Relaxed crystal structures

YC (C2/m), relaxed in vdW-DF3-opt2:
{"group": "C2/m", "cell": {"a": 12.113, "b": 3.515, "c": 8.805, "beta": 130.8}, "sites": [["Y", "4i", 0.061, 0, 0.3656], ["Y", "4i", 0.2987, 0, 0.8856], ["C", "4i", 0.3793, 0, 0.2047], ["C", "4i", 0.4238, 0, 0.4014]]}

Y2NbC2 (P-3m1), relaxed in vdW-DF3-opt2:
{"group": "P-3m1", "cell": {"a": 3.357, "c": 8.606}, "sites": [["Nb", "1a", 0, 0, 0], ["C", "2d", "1/3", "2/3", 0.1443], ["Y", "2d", "2/3", "1/3", 0.3053]]}

YC (C2/m), relaxed in vdW-DF3-opt2:
{"group": "C2/m", "cell": {"a": 7.419, "b": 3.513, "c": 6.737, "beta": 119.19}, "sites": [["Y", "4i", 0.7472, 0, 0.2324], ["C", "4i", 0.9487, 0, 0.0594]]}

LaY2C4 (C2/m), relaxed in vdW-DF3-opt2:
{"group": "C2/m", "cell": {"a": 7.388, "b": 3.645, "c": 9.498, "beta": 98.61}, "sites": [["La", "2a", 0, 0, 0], ["Y", "4i", 0.3373, 0, 0.3363], ["C", "4i", 0.7383, 0, 0.1548], ["C", "4i", 0.602, 0, 0.2293]]}

Y2InTe4 (R-3m), relaxed in vdW-DF3-opt2:
{"group": "R-3m", "cell": {"a": 4.317, "c": 43.078}, "sites": [["In", "3a", 0, 0, 0], ["Y", "6c", 0, 0, 0.425], ["Te", "6c", 0, 0, 0.2869], ["Te", "6c", 0, 0, 0.1299]]}

TlY2Te4 (R-3m), relaxed in vdW-DF-cx:
{"group": "R-3m", "cell": {"a": 4.283, "c": 43.907}, "sites": [["Tl", "3a", 0, 0, 0], ["Y", "6c", 0, 0, 0.4264], ["Te", "6c", 0, 0, 0.2821], ["Te", "6c", 0, 0, 0.1326]]}

Y3In2Te6 (R-3m), relaxed in vdW-DF-cx:
{"group": "R-3m", "cell": {"a": 4.313, "c": 66.817}, "sites": [["Y", "3a", 0, 0, 0], ["Te", "6c", 0, 0, 0.3601], ["In", "6c", 0, 0, 0.7264], ["Te", "6c", 0, 0, 0.089], ["Y", "6c", 0, 0, 0.4512], ["Te", "6c", 0, 0, 0.8091]]}

Y4In3Te9 (R-3m), relaxed in vdW-DF3-opt2:
{"group": "R-3m", "cell": {"a": 4.333, "c": 96.579}, "sites": [["In", "3a", 0, 0, 0], ["Te", "6c", 0, 0, 0.6873], ["Y", "6c", 0, 0, 0.3741], ["Te", "6c", 0, 0, 0.0576], ["Te", "6c", 0, 0, 0.7572], ["Y", "6c", 0, 0, 0.4405], ["Te", "6c", 0, 0, 0.1279], ["In", "6c", 0, 0, 0.8145], ["Te", "3b", 0, 0, 0.5]]}

Y2InTe4 (R3m), no spin, relaxed in vdW-DF3-opt2:
{"group": "R3m", "cell": {"a": 4.27, "c": 44.545}, "sites": [["In", "3a", 0, 0, 0], ["Te", "3a", 0, 0, 0.7162], ["Te", "3a", 0, 0, 0.617], ["Y", "3a", 0, 0, 0.4257], ["Y", "3a", 0, 0, 0.241], ["Te", "3a", 0, 0, 0.131], ["Te", "3a", 0, 0, 0.8689]]}

Y2SbTe4 (R-3m), relaxed in vdW-DF-cx:
{"group": "R-3m", "cell": {"a": 4.486, "c": 40.322}, "sites": [["Sb", "3a", 0, 0, 0], ["Y", "6c", 0, 0, 0.4237], ["Te", "6c", 0, 0, 0.2912], ["Te", "6c", 0, 0, 0.1272]]}

Y2SnSbTe3 (R3m), relaxed in vdW-DF-cx:
{"group": "R3m", "cell": {"a": 4.278, "c": 42.5}, "sites": [["Sn", "3a", 0, 0, 0], ["Sb", "3a", 0, 0, 0.7063], ["Y", "3a", 0, 0, 0.4194], ["Te", "3a", 0, 0, 0.1253], ["Te", "3a", 0, 0, 0.2828], ["Y", "3a", 0, 0, 0.5712], ["Te", "3a", 0, 0, 0.8648]]}

Y2InTe4 (P-3m1), no spin, relaxed in vdW-DF3-opt2:
{"group": "P-3m1", "cell": {"a": 4.341, "c": 14.285}, "sites": [["In", "1a", 0, 0, 0], ["Te", "2d", "1/3", "2/3", 0.1361], ["Y", "2c", 0, 0, 0.2757], ["Te", "2d", "2/3", "1/3", 0.3878]]}

Y2InTe4 (P3m1), relaxed in vdW-DF-cx:
{"group": "P3m1", "cell": {"a": 4.304, "c": 14.342}, "sites": [["In", "1a", 0, 0, 0], ["Te", "1b", "1/3", "2/3", 0.134], ["Y", "1c", "2/3", "1/3", 0.2723], ["Te", "1a", 0, 0, 0.3857], ["Te", "1c", "2/3", "1/3", 0.8643], ["Y", "1a", 0, 0, 0.7257], ["Te", "1b", "1/3", "2/3", 0.6126]]}

TlY4InTe8 (R-3m), relaxed in vdW-DF3-opt2:
{"group": "R-3m", "cell": {"a": 4.319, "c": 86.815}, "sites": [["In", "3a", 0, 0, 0], ["Te", "6c", 0, 0, 0.3567], ["Y", "6c", 0, 0, 0.7122], ["Te", "6c", 0, 0, 0.0646], ["Te", "6c", 0, 0, 0.4332], ["Y", "6c", 0, 0, 0.7862], ["Te", "6c", 0, 0, 0.1407], ["Tl", "3b", 0, 0, 0.5]]}

Y2Te3 (Pnma), no spin, relaxed in vdW-DF3-opt2:
{"group": "Pnma", "cell": {"a": 11.929, "b": 4.255, "c": 11.743}, "sites": [["Y", "4c", 0.9824, 0.25, 0.3113], ["Y", "4c", 0.303, 0.25, 0.4971], ["Te", "4c", 0.0419, 0.25, 0.8773], ["Te", "4c", 0.8823, 0.25, 0.5562], ["Te", "4c", 0.2236, 0.25, 0.1962]]}
